Relaxed structures from a DFT study of perovskite SrTiO3 with 4 Ca for Sr in 8 formula units; one quasi-random cell, (001) film at +2% biaxial strain

They can include metastable forms, forms that only their symmetry keeps from distorting, and reference structures, such as a clean host or a free molecule. Many lattices were held, and may come from another functional. Learned potentials proposed many of the starting structures, and made any amorphous part.

A crystal, started in the perovskite structure (CaSrTi2O6), relaxed in PBEsol while clamped as a (001) film:
{"group": "Pm", "cell": {"a": 7.881, "b": 7.577, "c": 7.881, "beta": 90.0}, "sites": [["Ca", "1a", 0.4428, 0, 0.0021], ["Ca", "1a", 0.4969, 0, 0.5397], ["Ca", "1b", 0.4941, 0.5, 0.5047], ["Ca", "1b", 0.9389, 0.5, 0.5003], ["O", "1a", 0.2284, 0, 0.2339], ["O", "1a", 0.2288, 0, 0.7502], ["O", "1a", 0.7978, 0, 0.7484], ["O", "1a", 0.799, 0, 0.2411], ["O", "1b", 0.3027, 0.5, 0.2563], ["O", "1b", 0.3081, 0.5, 0.7351], ["O", "1b", 0.7187, 0.5, 0.7261], ["O", "1b", 0.7275, 0.5, 0.2608], ["O", "2c", 0.0107, 0.2878, 0.7125], ["O", "2c", 0.0152, 0.2853, 0.286], ["O", "2c", 0.2318, 0.2607, 0.9923], ["O", "2c", 0.3018, 0.2355, 0.4978], ["O", "2c", 0.508, 0.2149, 0.2095], ["O", "2c", 0.5111, 0.2067, 0.7814], ["O", "2c", 0.7203, 0.2357, 0.4948], ["O", "2c", 0.785, 0.2635, 0.9958], ["Sr", "1a", 0.9936, 0, 0.501], ["Sr", "1a", 0.9985, 0, 0.0026], ["Sr", "1b", 0.0002, 0.5, 0.0223], ["Sr", "1b", 0.4959, 0.5, 0.0031], ["Ti", "2c", 0.2381, 0.2574, 0.7519], ["Ti", "2c", 0.2467, 0.2526, 0.2687], ["Ti", "2c", 0.7313, 0.2417, 0.2552], ["Ti", "2c", 0.7394, 0.2461, 0.7635]]}

A crystal, started in the perovskite structure (CaSrTi2O6), relaxed in r2SCAN+rVV10 while clamped as a (001) film:
{"group": "Pm", "cell": {"a": 7.89, "b": 7.588, "c": 7.89, "beta": 90.0}, "sites": [["Ca", "1a", 0.4457, 0, 0.0021], ["Ca", "1a", 0.497, 0, 0.531], ["Ca", "1b", 0.4957, 0.5, 0.5039], ["Ca", "1b", 0.9415, 0.5, 0.5007], ["O", "1a", 0.2279, 0, 0.2352], ["O", "1a", 0.228, 0, 0.7524], ["O", "1a", 0.7975, 0, 0.7489], ["O", "1a", 0.7982, 0, 0.2429], ["O", "1b", 0.3029, 0.5, 0.2581], ["O", "1b", 0.307, 0.5, 0.7351], ["O", "1b", 0.7192, 0.5, 0.7289], ["O", "1b", 0.7258, 0.5, 0.2614], ["O", "2c", 0.0111, 0.288, 0.7156], ["O", "2c", 0.0145, 0.2855, 0.2839], ["O", "2c", 0.2342, 0.261, 0.9934], ["O", "2c", 0.2983, 0.235, 0.498], ["O", "2c", 0.5082, 0.213, 0.214], ["O", "2c", 0.5106, 0.2068, 0.7791], ["O", "2c", 0.7221, 0.2371, 0.4957], ["O", "2c", 0.7819, 0.2623, 0.9964], ["Sr", "1a", 0.9959, 0, 0.5012], ["Sr", "1a", 0.9991, 0, 0.0025], ["Sr", "1b", 0.4968, 0.5, 0.0028], ["Sr", "1b", 0.9992, 0.5, 0.0164], ["Ti", "2c", 0.2392, 0.2569, 0.7515], ["Ti", "2c", 0.2459, 0.253, 0.2673], ["Ti", "2c", 0.7322, 0.242, 0.2547], ["Ti", "2c", 0.7385, 0.2454, 0.7622]]}

A crystal, started in the perovskite structure (CaSrTi2O6), relaxed in LDA while clamped as a (001) film:
{"group": "Pm", "cell": {"a": 7.798, "b": 7.506, "c": 7.798, "beta": 90.0}, "sites": [["Ca", "1a", 0.4422, 0, 0.0021], ["Ca", "1a", 0.4972, 0, 0.536], ["Ca", "1b", 0.4945, 0.5, 0.5026], ["Ca", "1b", 0.938, 0.5, 0.5002], ["O", "1a", 0.226, 0, 0.2351], ["O", "1a", 0.2269, 0, 0.7512], ["O", "1a", 0.7996, 0, 0.75], ["O", "1a", 0.8013, 0, 0.2414], ["O", "1b", 0.3045, 0.5, 0.2566], ["O", "1b", 0.3102, 0.5, 0.7361], ["O", "1b", 0.7167, 0.5, 0.7254], ["O", "1b", 0.724, 0.5, 0.2645], ["O", "2c", 0.0099, 0.2894, 0.7144], ["O", "2c", 0.0132, 0.2871, 0.2852], ["O", "2c", 0.2331, 0.2603, 0.9945], ["O", "2c", 0.3011, 0.2356, 0.4987], ["O", "2c", 0.5072, 0.2125, 0.2115], ["O", "2c", 0.5097, 0.2049, 0.781], ["O", "2c", 0.7216, 0.234, 0.4967], ["O", "2c", 0.7835, 0.2648, 0.9972], ["Sr", "1a", 0.9947, 0, 0.5007], ["Sr", "1a", 0.999, 0, 0.0014], ["Sr", "1b", 0.001, 0.5, 0.0183], ["Sr", "1b", 0.4979, 0.5, 0.0028], ["Ti", "2c", 0.2401, 0.2571, 0.7506], ["Ti", "2c", 0.2465, 0.2529, 0.2663], ["Ti", "2c", 0.733, 0.2418, 0.2539], ["Ti", "2c", 0.7395, 0.2458, 0.7612]]}
